Relaxed structures from a DFT study of interstitial H in amorphous In-Zn oxide (In:Zn = 2:1)

They can include metastable forms and reference structures, such as a clean host or a free molecule. Learned potentials proposed many of the starting structures, and made any amorphous part.

A periodic cell (HIn48O96Zn24, charge -1), relaxed in HSE06:
169
Lattice="13.0828 0 0 0 13.0828 0 0 0 13.0828" pbc="T T T"
Zn 9.682 3.728 0.169
O 5.027 11.407 0.279
O 10.533 1.932 0.452
O 5.937 8.031 0.492
O 0.342 3.013 0.622
O 0.101 7.878 0.561
O 5.457 1.204 0.657
O 3.067 9.005 0.824
O 3.058 3.253 0.87
O 11.01 5.028 0.929
O 8.14 9.628 0.895
O 8.087 12.953 0.867
O 0.364 11.116 1.017
O 2.336 0.161 1.104
O 10.367 7.833 1.183
In 6.13 9.992 1.206
O 10.675 10.784 1.169
O 8.143 3.005 1.258
O 5.42 5.278 1.353
Zn 4.245 12.886 1.444
Zn 1.768 1.931 1.598
O 7.997 6.368 1.778
O 1.21 5.395 1.886
In 3.378 5.144 2.002
In 7.015 1.211 2.068
In 12.637 4.139 2.2
Zn 10.171 1.657 2.349
In 7.109 4.424 2.278
Zn 1.788 11.779 2.277
Zn 0.334 7.191 2.366
In 5.851 7.179 2.415
In 9.678 9.421 2.423
In 10.055 6.23 2.491
In 11.995 11.538 2.481
O 3.434 10.924 2.722
O 3.861 6.989 3.036
In 3.011 8.872 2.972
O 6.085 9.224 3.147
O 5.145 0.083 3.238
O 11.216 3.082 3.153
O 11.145 0.141 3.332
O 0.999 2.19 3.411
O 12.078 6.034 3.414
O 6.32 2.739 3.514
O 1.04 8.555 3.509
O 8.623 1.137 3.625
O 3.642 3.964 3.727
O 8.668 10.844 3.671
O 0.515 11.967 3.783
O 9.088 4.879 3.874
O 6.353 5.736 3.92
O 11.377 9.929 3.874
O 9.241 7.902 3.98
Zn 4.723 1.574 4.401
In 4.523 11.414 4.363
In 12.891 0.83 4.452
Zn 0.214 9.982 4.481
In 9.535 12.481 4.546
Zn 2.178 3.12 4.659
In 7.373 9.711 4.806
In 10.427 3.665 4.941
In 8.036 6.414 4.86
O 3.646 9.359 5.043
In 4.949 4.715 5.063
In 7.532 2.16 5.156
In 12.926 6.106 5.312
Zn 10.489 8.857 5.294
O 11.54 1.978 5.656
O 6.069 11.056 5.663
O 1.122 4.303 5.774
O 6.695 7.926 5.793
O 3.2 12.03 5.797
O 3.478 2.127 5.855
O 5.976 1.139 5.982
In 4.616 7.927 6.174
O 6.383 3.848 6.279
O 11.575 4.765 6.29
O 11.582 7.638 6.322
O 10.91 12.218 6.306
O 8.431 12.952 6.314
O 0.646 0.715 6.434
O 9.062 2.834 6.373
O 4.043 5.974 6.395
O 8.918 9.556 6.402
O 0.531 10.309 6.364
O 1.225 7.034 6.463
O 8.648 6.065 6.766
In 2.616 10.285 6.79
In 12.878 3.046 6.947
In 2.659 0.488 7.008
Zn 12.75 12.025 7.019
In 6.35 12.516 7.104
In 10.196 1.074 7.177
Zn 0.081 8.475 7.19
In 2.217 5.458 7.423
In 5.233 2.445 7.579
In 8.044 7.999 7.591
In 9.313 11.292 7.647
In 7.984 4.258 7.765
In 10.807 6.145 7.759
O 3.701 8.819 7.769
O 4.625 0.402 8.145
O 11.639 2.032 8.405
O 3.919 3.812 8.487
O 0.999 3.886 8.456
O 2.481 11.556 8.486
O 7.31 11.44 8.586
O 7.031 2.587 8.671
O 9.896 4.48 8.767
O 6.455 8.35 8.787
O 9.522 7.335 8.902
O 0.767 8.985 8.867
O 9.695 13.028 8.877
O 12.479 6.169 8.986
O 12.681 12.207 8.995
O 1.985 1.08 9.058
O 10.273 10.18 9.087
O 2.553 6.325 9.348
Zn 2.408 2.892 9.361
O 7.345 5.216 9.611
In 13.033 1.101 9.733
In 3.729 8.201 9.725
In 1.061 10.749 9.843
Zn 10.573 3.079 9.904
In 3.506 12.804 9.889
Zn 12.965 4.585 9.979
In 6.707 10.045 10.13
In 0.627 7.389 10.198
Zn 8.282 12.942 10.221
In 4.042 4.972 10.27
Zn 6.806 6.994 10.264
Zn 9.17 5.485 10.383
In 11.077 11.612 10.385
In 10.034 8.539 10.484
O 4.685 9.904 10.592
In 7.179 3.212 10.678
O 12.277 2.965 10.779
O 4.912 6.777 10.762
O 7.869 8.525 11.089
O 2.694 3.552 11.163
O 2.204 8.579 11.194
O 4.549 0.757 11.254
O 9.212 3.616 11.32
O 12.022 8.138 11.253
O 2.411 11.639 11.334
O 7.512 1.279 11.362
O 12.826 10.944 11.411
O 7.309 11.571 11.437
O 5.418 3.888 11.507
O 9.891 12.773 11.607
O 0.095 0.632 11.71
O 0.285 5.659 11.656
O 9.75 6.656 11.778
O 10.278 10.062 11.839
H 7.061 6.153 12.163
Zn 6.145 13.039 12.222
In 3.553 10.191 12.316
In 4.272 2.436 12.463
Zn 8.998 1.133 12.647
Zn 12.2 2.019 12.563
Zn 0.968 12.299 12.6
Zn 5.173 6.305 12.715
In 11.664 6.605 12.699
In 1.616 4.456 12.762
In 12.14 9.672 12.904
In 8.963 11.302 12.888
O 3.107 5.998 13.008
Zn 2.036 7.649 12.994
In 8.143 7.559 13.029

A periodic cell (HIn48O96Zn24, charge +1), relaxed in r2SCAN:
169
Lattice="13.0828 0 0 0 13.0828 0 0 0 13.0828" pbc="T T T"
Zn 9.72 3.953 0.111
O 4.94 11.405 0.319
O 10.486 2.099 0.437
O 6.849 7.045 0.47
O 0.151 7.844 0.536
O 0.355 2.875 0.558
O 5.321 1.164 0.732
H 7.409 6.223 0.703
O 11.362 4.997 0.773
O 3.307 8.797 0.808
O 3.03 3.175 0.872
O 2.169 0.104 1.049
O 8.046 9.616 1.01
O 0.269 11.101 1.017
O 8.527 5.209 1.115
O 10.594 10.759 1.228
O 7.526 12.398 1.161
O 8.06 2.432 1.357
O 5.4 5.105 1.408
O 10.181 7.714 1.425
Zn 4.069 12.858 1.42
Zn 1.747 1.874 1.597
In 6.393 10.688 1.63
O 1.215 5.33 1.827
In 3.334 5.046 2.012
In 12.736 3.969 2.238
In 7.11 4.135 2.223
In 6.814 0.983 2.251
Zn 9.911 1.802 2.34
Zn 0.31 7.101 2.328
In 5.71 7.24 2.3
Zn 1.674 11.744 2.291
In 10.174 5.848 2.361
In 11.885 11.629 2.483
In 9.616 9.419 2.566
O 3.332 10.93 2.693
In 2.932 8.854 2.931
O 10.964 3.303 3.029
O 3.803 6.94 3.013
O 5.973 9.243 3.086
O 5.043 0.027 3.272
O 11.037 0.249 3.313
O 0.872 2.288 3.375
O 12.116 5.961 3.399
O 0.935 8.552 3.448
O 6.22 2.769 3.641
O 8.502 1.082 3.738
O 3.615 3.869 3.721
O 6.426 5.807 3.722
O 8.478 10.94 3.658
O 0.422 11.992 3.786
O 9.054 4.962 3.943
O 11.241 10.032 3.975
O 8.928 8.161 4.18
In 4.399 11.335 4.412
In 12.825 0.838 4.46
Zn 4.633 1.524 4.468
Zn 0.113 9.961 4.459
In 9.486 12.48 4.61
Zn 2.155 3.095 4.682
In 5.057 4.672 4.902
In 7.979 6.448 4.906
In 7.338 9.668 4.856
In 10.401 3.722 4.97
O 3.533 9.332 4.998
In 7.508 2.163 5.251
In 12.946 6.146 5.29
Zn 10.393 8.942 5.423
O 11.506 2.031 5.616
O 1.127 4.336 5.736
O 5.996 11.021 5.695
O 3.053 11.989 5.795
O 3.408 2.097 5.907
O 6.6 7.91 5.859
O 5.919 1.12 5.994
In 4.506 7.878 6.106
O 6.4 3.876 6.289
O 11.589 4.805 6.297
O 4.058 5.892 6.255
O 11.559 7.679 6.287
O 0.429 10.327 6.333
O 0.611 0.786 6.45
O 9.06 2.882 6.438
O 10.878 12.284 6.368
O 8.4 12.99 6.439
O 1.253 7.075 6.459
O 8.864 9.656 6.556
O 8.6 6.105 6.828
In 2.503 10.231 6.83
In 12.9 3.068 6.902
Zn 12.731 12.054 7.007
In 2.619 0.435 7.072
In 6.319 12.489 7.135
In 10.171 1.142 7.223
Zn 0.04 8.482 7.172
In 2.28 5.437 7.35
In 5.195 2.438 7.567
In 7.934 8.037 7.637
In 10.787 6.184 7.728
O 3.686 8.806 7.737
In 7.962 4.29 7.8
In 9.319 11.379 7.777
O 4.62 0.364 8.169
O 11.642 2.119 8.391
O 1.059 3.874 8.428
O 3.951 3.863 8.476
O 2.442 11.555 8.499
O 6.991 2.613 8.698
O 7.322 11.518 8.699
O 9.897 4.535 8.789
O 9.555 7.479 8.841
O 6.301 8.369 8.837
O 0.816 9.044 8.797
O 12.504 6.225 8.931
O 12.719 12.309 8.963
O 9.709 0.103 9.05
O 2.048 1.065 9.125
Zn 2.484 2.879 9.324
O 2.666 6.379 9.275
O 10.325 10.456 9.331
In 0.028 1.226 9.672
O 7.363 5.243 9.721
In 3.9 8.26 9.71
Zn 10.612 3.107 9.889
Zn 12.991 4.62 9.874
In 0.976 10.786 9.861
In 3.569 12.666 9.928
In 0.797 7.397 10.084
Zn 6.817 7.019 10.25
In 6.71 10.069 10.182
In 4.027 5.017 10.261
In 10.308 8.633 10.333
Zn 8.19 12.936 10.297
Zn 9.219 5.495 10.391
In 11.154 12.061 10.47
O 4.647 10.1 10.55
In 7.159 3.197 10.697
O 12.353 3.023 10.767
O 4.991 6.769 10.908
O 7.846 8.469 11.027
O 2.77 3.498 11.141
O 12.194 8.151 11.179
O 2.317 8.56 11.192
O 4.579 0.716 11.255
O 9.217 3.549 11.299
O 12.665 10.902 11.408
O 2.307 11.63 11.394
O 7.422 1.265 11.471
O 0.481 5.652 11.512
O 7.311 11.552 11.513
O 12.756 0.465 11.587
O 5.455 3.993 11.638
O 9.919 6.636 11.709
O 9.78 12.792 11.852
O 10.094 9.576 12.167
Zn 6.067 12.951 12.341
In 3.542 10.181 12.36
Zn 12.11 2.025 12.523
In 4.274 2.396 12.46
In 11.89 6.515 12.526
Zn 8.94 1.408 12.632
Zn 0.837 12.325 12.586
In 1.609 4.353 12.728
Zn 5.165 5.827 12.691
Zn 2.134 7.557 12.943
In 8.724 7.988 12.895
O 3.138 5.876 12.977
In 12.141 9.624 12.954
In 8.937 11.254 12.956

A periodic cell (HIn48O96Zn24, charge +1), relaxed in HSE06:
169
Lattice="13.0828 0 0 0 13.0828 0 0 0 13.0828" pbc="T T T"
Zn 9.717 3.952 0.115
O 4.926 11.397 0.323
O 10.483 2.1 0.423
O 0.361 2.903 0.547
O 6.872 7.022 0.502
O 0.101 7.85 0.539
O 5.33 1.161 0.726
H 7.43 6.206 0.733
O 11.353 5.013 0.782
O 3.225 8.856 0.804
O 3.04 3.186 0.865
O 8.044 9.616 1
O 0.239 11.116 1.008
O 2.174 0.109 1.059
O 8.517 5.168 1.155
O 10.582 10.755 1.233
O 7.521 12.368 1.175
O 8.052 2.396 1.36
O 5.4 5.096 1.41
Zn 4.074 12.861 1.422
O 10.124 7.705 1.451
Zn 1.743 1.886 1.583
In 6.38 10.664 1.594
O 1.22 5.332 1.829
In 3.337 5.066 2.013
In 12.734 3.986 2.224
In 7.071 4.089 2.19
In 6.82 0.95 2.252
Zn 9.92 1.804 2.337
Zn 0.309 7.117 2.333
In 5.755 7.222 2.327
Zn 1.665 11.737 2.274
In 10.171 5.846 2.365
In 11.87 11.617 2.491
In 9.609 9.421 2.567
O 3.321 10.929 2.729
In 2.956 8.859 2.94
O 10.987 3.293 3.04
O 3.835 6.966 2.965
O 6.003 9.238 3.066
O 5.056 0.013 3.274
O 11.037 0.237 3.323
O 0.875 2.293 3.368
O 12.126 5.964 3.401
O 0.97 8.56 3.44
O 6.226 2.743 3.628
O 3.624 3.94 3.74
O 6.449 5.79 3.739
O 8.522 10.934 3.691
O 8.499 1.079 3.751
O 0.409 12.002 3.77
O 9.122 5.008 3.984
O 11.268 10.004 3.954
O 8.916 8.177 4.189
In 12.826 0.849 4.442
Zn 0.136 9.967 4.45
In 4.404 11.333 4.42
Zn 4.666 1.517 4.471
In 9.484 12.495 4.622
Zn 2.163 3.114 4.665
In 5.054 4.715 4.933
In 7.997 6.458 4.91
In 7.35 9.678 4.857
In 10.416 3.716 4.974
O 3.567 9.327 5.024
In 7.507 2.176 5.242
In 12.921 6.133 5.295
Zn 10.398 8.945 5.413
O 11.522 2.035 5.617
O 1.121 4.333 5.737
O 6.012 11.035 5.681
O 3.1 11.984 5.83
O 3.411 2.085 5.871
O 6.614 7.925 5.856
O 5.943 1.127 6.015
In 4.545 7.911 6.166
O 6.395 3.876 6.282
O 11.587 4.8 6.307
O 4.056 5.932 6.276
O 11.55 7.671 6.293
O 0.464 10.326 6.33
O 0.621 0.768 6.421
O 9.061 2.872 6.422
O 1.225 7.061 6.446
O 10.873 12.288 6.372
O 8.407 12.976 6.451
O 8.875 9.665 6.564
O 8.587 6.111 6.835
In 2.525 10.245 6.847
In 12.899 3.075 6.899
In 2.623 0.457 7.041
Zn 12.737 12.056 6.996
In 6.319 12.487 7.134
In 10.176 1.135 7.216
Zn 0.048 8.487 7.159
In 2.261 5.463 7.339
In 5.219 2.433 7.574
In 7.972 8.045 7.628
In 10.798 6.184 7.74
In 7.97 4.297 7.795
O 3.678 8.813 7.775
In 9.309 11.387 7.782
O 4.607 0.383 8.162
O 11.648 2.111 8.371
O 1.064 3.889 8.407
O 3.973 3.832 8.481
O 2.436 11.562 8.514
O 7.003 2.636 8.695
O 7.306 11.524 8.702
O 9.895 4.54 8.782
O 9.576 7.482 8.842
O 6.35 8.382 8.81
O 0.785 9.044 8.809
O 12.504 6.215 8.941
O 9.713 0.104 9.044
O 12.706 12.301 8.964
O 2.014 1.088 9.096
Zn 2.471 2.898 9.321
O 2.659 6.358 9.268
O 10.284 10.46 9.347
In 0.002 1.212 9.663
O 7.367 5.243 9.714
In 3.856 8.227 9.739
Zn 10.605 3.11 9.876
Zn 13.02 4.615 9.882
In 0.965 10.784 9.852
In 3.506 12.739 9.913
In 0.765 7.4 10.085
In 4.04 4.998 10.234
Zn 6.803 7.026 10.223
In 6.709 10.054 10.183
In 10.292 8.638 10.341
Zn 8.185 12.922 10.293
Zn 9.214 5.495 10.392
In 11.143 12.048 10.464
O 4.675 9.98 10.608
O 12.344 3.012 10.741
In 7.167 3.2 10.689
O 4.984 6.736 10.886
O 7.846 8.46 11.031
O 2.775 3.518 11.138
O 12.168 8.144 11.176
O 2.279 8.534 11.182
O 4.541 0.72 11.262
O 9.208 3.552 11.296
O 12.655 10.896 11.396
O 2.306 11.621 11.374
O 7.419 1.267 11.451
O 0.473 5.653 11.528
O 7.299 11.539 11.513
O 12.753 0.466 11.576
O 5.46 3.976 11.628
O 9.909 6.625 11.73
O 9.77 12.768 11.844
O 10.092 9.57 12.176
Zn 6.055 12.954 12.325
In 3.536 10.188 12.352
Zn 12.12 2.038 12.514
In 4.281 2.402 12.465
In 11.88 6.516 12.523
Zn 8.937 1.394 12.625
Zn 0.827 12.315 12.573
In 1.628 4.373 12.733
Zn 5.157 5.811 12.689
Zn 2.115 7.572 12.948
In 8.719 7.988 12.895
In 12.131 9.632 12.946
O 3.138 5.893 13.001
In 8.93 11.243 12.954

A periodic cell (HIn48O96Zn24, charge +1), relaxed in r2SCAN:
169
Lattice="13.0828 0 0 0 13.0828 0 0 0 13.0828" pbc="T T T"
Zn 9.706 3.716 0.148
O 10.527 1.891 0.429
O 6.091 8.04 0.408
O 3.432 8.852 0.447
O 5.101 11.524 0.422
O 5.471 1.286 0.686
O 0.334 2.942 0.663
O 13.073 7.912 0.653
O 7.98 12.967 0.752
O 3.038 3.174 0.911
O 11.041 5.002 0.916
O 8.121 9.698 0.934
O 0.48 10.917 0.982
O 10.327 7.885 1.076
O 10.675 10.854 1.126
O 2.324 0.062 1.157
O 8.185 2.978 1.196
In 6.094 9.996 1.319
O 5.386 5.106 1.385
Zn 4.238 13.076 1.483
Zn 1.732 1.829 1.617
O 8.011 6.321 1.61
O 1.341 5.365 1.799
In 7.084 1.244 2.038
In 3.438 4.883 2.17
Zn 10.217 1.619 2.318
In 12.703 4.099 2.252
In 7.153 4.357 2.284
In 5.892 7.028 2.27
Zn 1.913 11.593 2.274
In 10.077 6.237 2.427
Zn 0.439 7.12 2.378
In 9.7 9.466 2.418
In 12.093 11.525 2.41
O 3.477 10.603 2.762
O 3.887 6.821 2.989
O 11.234 3.039 3.128
O 6.068 9.046 3.147
O 4.949 0.134 3.301
O 11.213 0.108 3.287
O 1.019 2.231 3.434
O 12.16 5.986 3.369
In 3.147 8.653 3.436
O 6.4 2.679 3.499
O 8.69 1.099 3.572
O 1.094 8.451 3.599
O 8.63 10.865 3.618
O 0.597 11.917 3.735
O 9.105 4.859 3.773
O 11.406 9.926 3.808
O 3.783 3.775 3.916
O 6.407 5.72 3.884
O 9.338 7.852 3.883
In 12.914 0.802 4.443
Zn 4.681 1.762 4.368
Zn 0.233 9.968 4.446
In 4.46 11.465 4.392
In 9.584 12.462 4.513
Zn 2.176 3.05 4.783
In 8.1 6.4 4.807
In 7.34 9.725 4.759
In 10.413 3.635 4.901
In 4.966 4.931 5.15
In 7.55 2.031 5.169
Zn 10.542 8.841 5.229
In 12.968 6.09 5.316
O 3.817 9.307 5.294
O 11.532 1.956 5.64
O 6.066 11.083 5.644
O 1.17 4.33 5.794
O 6.822 7.914 5.752
O 3.058 11.99 5.768
O 5.882 1.156 5.944
O 3.416 2.127 6.022
O 9.046 2.846 6.348
O 6.34 3.872 6.277
O 11.594 4.724 6.25
O 11.549 7.593 6.288
O 8.979 9.585 6.296
O 0.456 10.289 6.336
O 10.888 12.2 6.282
O 8.402 13.041 6.253
O 0.6 0.693 6.444
O 4.103 6.155 6.519
O 1.203 7.031 6.553
O 8.7 6.023 6.719
In 4.927 8.076 6.659
In 2.529 10.256 6.815
In 12.888 3.028 6.948
In 2.61 0.441 7.044
Zn 12.722 12.012 7.02
In 6.315 12.566 7.096
In 10.187 1.093 7.165
Zn 13.075 8.473 7.167
In 5.123 2.497 7.543
In 2.278 5.473 7.494
In 8.176 8.019 7.496
In 9.293 11.292 7.579
In 7.926 4.235 7.72
In 10.78 6.048 7.713
O 3.588 8.904 7.934
O 4.603 0.395 8.163
O 11.626 2.029 8.419
O 0.967 3.911 8.481
O 3.867 3.95 8.531
O 6.398 8.361 8.511
O 7.298 11.419 8.527
O 2.39 11.57 8.495
O 6.964 2.556 8.627
O 9.824 4.416 8.749
O 9.487 7.251 8.887
O 0.615 8.975 8.853
O 9.67 12.993 8.852
O 10.201 10.125 9.036
O 12.637 12.193 8.991
O 1.968 1.114 9.076
O 12.328 6.104 9.086
Zn 2.4 2.93 9.362
O 2.474 6.359 9.476
O 7.279 5.226 9.611
In 13.021 1.086 9.757
In 3.525 8.281 9.829
Zn 10.554 3.055 9.9
In 0.987 10.708 9.879
In 3.468 12.823 9.877
Zn 12.936 4.533 10.016
Zn 6.715 7.011 10.019
In 6.675 10.038 10.052
In 0.535 7.348 10.168
Zn 8.229 12.915 10.168
Zn 9.132 5.451 10.337
In 10.993 11.607 10.31
In 4.013 5.042 10.434
In 9.994 8.491 10.417
In 7.15 3.173 10.63
O 4.664 9.951 10.589
O 4.902 6.951 10.742
O 12.239 2.934 10.821
O 7.74 8.409 10.988
O 2.66 3.485 11.204
O 1.942 8.723 11.171
O 7.491 1.245 11.315
O 9.186 3.593 11.311
O 11.944 8.098 11.281
O 2.319 11.683 11.333
O 4.519 0.61 11.363
O 12.69 10.931 11.427
O 7.272 11.537 11.386
O 5.404 3.835 11.477
O 9.864 12.769 11.582
O 0.138 0.626 11.747
O 0.297 5.637 11.697
O 9.638 6.61 11.774
O 10.094 9.979 11.815
In 3.692 10.541 12.316
Zn 6.207 13.045 12.293
In 4.249 2.391 12.43
Zn 8.995 1.177 12.572
Zn 12.189 1.975 12.583
Zn 4.495 7.452 12.606
Zn 0.853 12.223 12.62
O 3.469 5.735 12.736
In 11.626 6.531 12.657
In 1.591 4.396 12.799
In 11.934 9.64 12.884
In 8.907 11.338 12.86
In 8.27 7.729 13.034
H 4.274 5.247 13.053
Zn 1.662 8.387 13.066

A periodic cell (HIn48O96Zn24, charge +1), relaxed in HSE06:
169
Lattice="13.0828 0 0 0 13.0828 0 0 0 13.0828" pbc="T T T"
Zn 9.695 3.727 0.141
O 10.534 1.911 0.42
O 6.098 8.026 0.424
O 3.435 8.885 0.365
O 5.128 11.508 0.45
O 13.076 7.939 0.641
O 5.493 1.29 0.689
O 0.345 2.961 0.667
O 8.005 12.979 0.724
O 3.051 3.182 0.91
O 11.035 5.029 0.913
O 8.125 9.702 0.922
O 0.459 10.938 0.976
O 10.315 7.882 1.092
O 10.673 10.848 1.133
O 2.339 0.063 1.152
O 8.178 3.029 1.202
In 6.107 9.97 1.322
O 5.389 5.107 1.42
Zn 4.258 0 1.491
Zn 1.744 1.835 1.631
O 8.005 6.324 1.623
O 1.344 5.362 1.798
In 7.141 1.29 1.988
In 12.675 4.138 2.211
In 3.441 4.892 2.178
Zn 10.276 1.611 2.319
In 7.146 4.37 2.316
In 5.893 7.027 2.284
Zn 1.913 11.593 2.258
In 10.063 6.245 2.432
Zn 0.433 7.133 2.366
In 9.696 9.466 2.415
In 12.092 11.51 2.415
O 3.443 10.563 2.802
O 3.883 6.848 2.954
O 11.256 3.059 3.13
O 6.102 9.038 3.143
O 4.866 0.129 3.332
O 11.239 0.095 3.301
O 12.164 5.991 3.365
O 8.713 1.076 3.536
O 1.058 2.172 3.458
O 6.435 2.65 3.507
In 3.127 8.632 3.506
O 1.089 8.429 3.622
O 8.648 10.843 3.639
O 0.597 11.897 3.729
O 9.12 4.881 3.79
O 11.408 9.92 3.803
O 3.788 3.809 3.929
O 6.409 5.728 3.908
O 9.331 7.852 3.882
Zn 4.697 1.759 4.386
Zn 0.237 9.968 4.447
In 4.429 11.462 4.392
In 12.941 0.782 4.455
In 9.598 12.448 4.501
Zn 2.184 3.058 4.787
In 8.102 6.412 4.815
In 7.332 9.73 4.767
In 10.416 3.63 4.895
In 7.581 1.954 5.156
In 4.977 4.929 5.173
Zn 10.528 8.838 5.226
In 12.948 6.078 5.312
O 3.823 9.294 5.333
O 11.558 1.962 5.637
O 6.064 11.109 5.602
O 1.146 4.318 5.794
O 6.815 7.927 5.763
O 3.115 11.979 5.841
O 5.9 1.166 5.973
O 3.427 2.131 6.03
O 11.572 4.73 6.247
O 8.409 13.05 6.209
O 9.044 2.831 6.318
O 6.323 3.883 6.309
O 11.541 7.582 6.28
O 8.968 9.588 6.309
O 0.493 10.275 6.338
O 10.879 12.189 6.284
O 0.611 0.636 6.437
O 4.088 6.156 6.514
O 1.182 6.998 6.547
O 8.684 6.033 6.724
In 4.925 8.06 6.684
In 2.548 10.262 6.854
In 2.613 0.461 7.041
In 12.864 3.061 6.952
Zn 12.726 11.988 7.026
In 10.203 1.084 7.14
Zn 0.003 8.464 7.145
In 6.276 12.552 7.084
In 2.269 5.476 7.497
In 8.175 8.021 7.497
In 5.136 2.504 7.555
In 9.275 11.303 7.576
In 7.925 4.233 7.712
In 10.773 6.058 7.715
O 3.573 8.875 7.952
O 4.588 0.406 8.174
O 11.631 2.02 8.399
O 0.965 3.918 8.471
O 3.87 3.939 8.543
O 6.407 8.36 8.508
O 7.271 11.414 8.494
O 2.39 11.552 8.538
O 6.965 2.579 8.636
O 9.816 4.423 8.73
O 9.648 13.008 8.815
O 9.495 7.272 8.881
O 0.521 8.983 8.859
O 12.626 12.182 9.001
O 1.949 1.12 9.07
O 12.308 6.088 9.096
O 10.131 10.145 9.063
Zn 2.389 2.938 9.364
O 2.463 6.347 9.472
O 7.285 5.232 9.61
In 13.005 1.072 9.744
In 3.518 8.262 9.844
Zn 10.549 3.063 9.879
In 0.99 10.681 9.89
In 3.437 12.851 9.882
Zn 12.959 4.534 10.031
Zn 6.703 7.015 10.02
In 6.684 10.04 10.041
In 0.502 7.35 10.149
Zn 8.235 12.924 10.155
Zn 9.128 5.457 10.333
In 11.001 11.585 10.305
In 4.008 5.029 10.431
In 9.976 8.493 10.427
In 7.154 3.186 10.627
O 4.69 9.908 10.594
O 4.888 6.928 10.735
O 12.232 2.925 10.794
O 7.734 8.414 10.994
O 1.905 8.711 11.116
O 2.658 3.497 11.211
O 7.507 1.261 11.302
O 9.183 3.604 11.3
O 11.925 8.095 11.284
O 2.333 11.667 11.336
O 4.495 0.604 11.38
O 12.689 10.918 11.42
O 7.274 11.542 11.363
O 5.399 3.817 11.464
O 9.867 12.745 11.552
O 0.118 0.618 11.727
O 0.291 5.636 11.715
O 9.628 6.619 11.783
O 10.097 9.973 11.825
In 3.753 10.581 12.294
Zn 6.227 13.067 12.283
In 4.256 2.392 12.438
Zn 9.033 1.161 12.541
Zn 12.21 1.997 12.568
Zn 4.502 7.454 12.604
Zn 0.866 12.231 12.608
In 11.621 6.55 12.659
In 1.606 4.41 12.809
O 3.483 5.733 12.753
In 8.902 11.333 12.842
In 11.928 9.653 12.882
In 8.27 7.726 13.045
Zn 1.657 8.43 13.021
H 4.282 5.244 13.063
